Relaxed structures: Fm-3m LaH2(110) on Fd-3m MgAl2O4(110)

2 cells of LaH2(110) on 1 of MgAl2O4(110), with [001] along [1-10]; the film is strained by +0.9% and +0.9% in the plane and −0.2% along its normal. The learned potential PET-MAD placed the film on the substrate, for up to three pairs of terminations. DFT then relaxed up to 6 Å on each side of the interface, with the rest of the substrate held and the rest of the film rigid, and the same atoms of each slab alone.

The interface (28 Al, 24 H, 12 La, 14 Mg and 56 O atoms), relaxed in r2SCAN+rVV10:
134
Lattice="5.7005 0 0 0 8.0617 0 0 0 46.08" pbc="T T F"
O 3.697 4.549 7.033
O 2.929 1.198 7.238
Al 3.006 3.001 7.366
Mg 2.95 5.984 8.232
O 1.476 2.97 8.296
Mg 5.477 4.125 8.285
O 1.402 7.169 8.441
Al 1.571 0.89 8.512
O 4.378 7.204 8.549
Al 4.166 0.88 8.654
O 4.21 2.736 8.697
O 0.067 0.906 9.573
Al 0.059 6.991 9.725
O 2.78 1.151 9.855
Al 2.868 3.035 10
O 2.862 4.902 9.98
O 0.004 5.119 9.953
Mg 0.008 1.99 11.237
O 1.563 3.14 11.294
O 4.139 3.13 11.346
Al 1.419 5.048 11.261
Al 4.286 5.063 11.274
O 1.259 6.923 11.265
O 4.456 6.942 11.286
Mg 2.849 7.974 11.34
O 2.85 4.93 12.548
O 0 5.147 12.548
Al 2.85 3.023 12.702
Al 0 7.054 12.702
O 0 0.899 12.855
O 2.85 1.116 12.855
Al 1.425 1.008 14.127
Al 4.275 1.008 14.127
O 1.578 2.915 14.127
O 4.122 2.915 14.127
Mg 0 4.031 14.127
Mg 2.85 6.046 14.127
O 1.272 7.162 14.127
O 4.429 7.162 14.127
O 0 0.899 15.399
O 2.85 1.116 15.399
Al 2.85 3.023 15.552
Al 0 7.054 15.552
O 2.85 4.93 15.705
O 0 5.147 15.705
Mg 2.85 0 16.977
Mg 0 2.015 16.977
O 1.578 3.131 16.977
O 4.122 3.131 16.977
Al 1.425 5.039 16.977
Al 4.275 5.039 16.977
O 1.272 6.946 16.977
O 4.429 6.946 16.977
O 2.85 4.93 18.249
O 0 5.147 18.249
Al 2.85 3.023 18.402
Al 0 7.054 18.402
O 0 0.899 18.555
O 2.85 1.116 18.555
Al 1.425 1.008 19.827
Al 4.275 1.008 19.827
O 1.578 2.915 19.827
O 4.122 2.915 19.827
Mg 0 4.031 19.827
Mg 2.85 6.046 19.827
O 1.272 7.162 19.827
O 4.429 7.162 19.827
O 0 0.899 21.099
O 2.85 1.116 21.099
Al 2.85 3.023 21.252
Al 0 7.054 21.252
O 2.85 4.93 21.406
O 0 5.147 21.406
Mg 2.844 7.984 22.616
Mg 5.7 2.016 22.691
O 1.563 3.147 22.664
O 4.122 3.138 22.653
Al 1.416 5.046 22.689
Al 4.278 5.052 22.684
O 1.253 6.926 22.683
O 4.45 6.938 22.674
Al 2.836 3.052 24.028
O 2.848 4.92 23.968
O 5.693 5.112 24.012
O 2.797 1.159 24.103
Al 0.03 6.998 24.213
O 0.037 0.941 24.34
Al 4.169 0.91 25.296
Al 1.539 0.913 25.402
O 4.158 2.758 25.398
O 4.374 7.233 25.407
O 1.37 7.203 25.46
O 1.516 2.92 25.581
Mg 2.903 6.049 25.616
Mg 5.523 4.083 25.683
O 2.912 1.103 26.718
Al 2.908 3.003 26.763
O 3.56 4.684 26.874
H 2.275 2.957 28.382
H 4.767 2.799 28.786
La 3.421 0.747 29.095
H 2.111 6.848 29.136
La 3.53 4.949 29.189
H 4.794 6.932 29.173
H 4.908 0.835 30.981
H 1.978 0.863 30.951
La 0.561 2.848 30.954
H 1.958 4.84 31.004
La 0.609 6.89 31.008
H 4.969 4.869 31.075
H 4.901 2.851 32.936
La 3.439 0.851 32.962
H 1.978 2.854 32.957
La 3.437 4.854 32.987
H 2.035 6.883 33.014
H 4.849 6.887 33.006
H 2.019 0.839 34.953
H 4.848 0.839 34.952
La 0.587 2.853 34.958
H 2.019 4.869 34.953
H 4.848 4.869 34.952
La 0.587 6.884 34.958
H 2.049 2.855 36.942
H 4.824 2.853 36.943
H 2.049 6.886 36.942
H 4.824 6.884 36.943
La 3.439 0.837 36.998
La 3.439 4.867 36.998
La 0.588 2.851 38.716
La 0.588 6.882 38.716
H 1.899 0.833 38.945
H 1.899 4.864 38.945
H 4.971 0.833 38.955
H 4.971 4.864 38.955

The strained slab of Fm-3m LaH2(110) alone (24 H and 12 La atoms), relaxed in r2SCAN+rVV10:
36
Lattice="5.7005 0 0 0 8.0617 0 0 0 23.04" pbc="T T F"
H 2.057 2.854 6.568
H 4.706 2.855 6.572
H 2.057 6.885 6.568
H 4.706 6.886 6.572
La 3.383 0.84 6.733
La 3.383 4.871 6.733
H 1.93 0.841 8.532
H 4.836 0.841 8.533
La 0.532 2.856 8.511
H 1.93 4.871 8.532
H 4.836 4.872 8.533
La 0.532 6.887 8.511
La 3.383 0.841 10.537
H 1.95 2.857 10.537
H 4.816 2.856 10.537
La 3.383 4.872 10.537
H 1.95 6.887 10.537
H 4.816 6.887 10.537
H 1.966 0.841 12.51
H 4.795 0.841 12.51
La 0.534 2.856 12.515
H 1.966 4.872 12.51
H 4.795 4.872 12.51
La 0.534 6.886 12.515
H 1.996 2.857 14.499
H 4.771 2.856 14.501
H 1.996 6.888 14.499
H 4.771 6.886 14.501
La 3.385 0.839 14.555
La 3.385 4.87 14.555
La 0.535 2.854 16.273
La 0.535 6.884 16.273
H 1.846 0.836 16.503
H 4.918 0.836 16.512
H 1.846 4.867 16.503
H 4.918 4.867 16.512
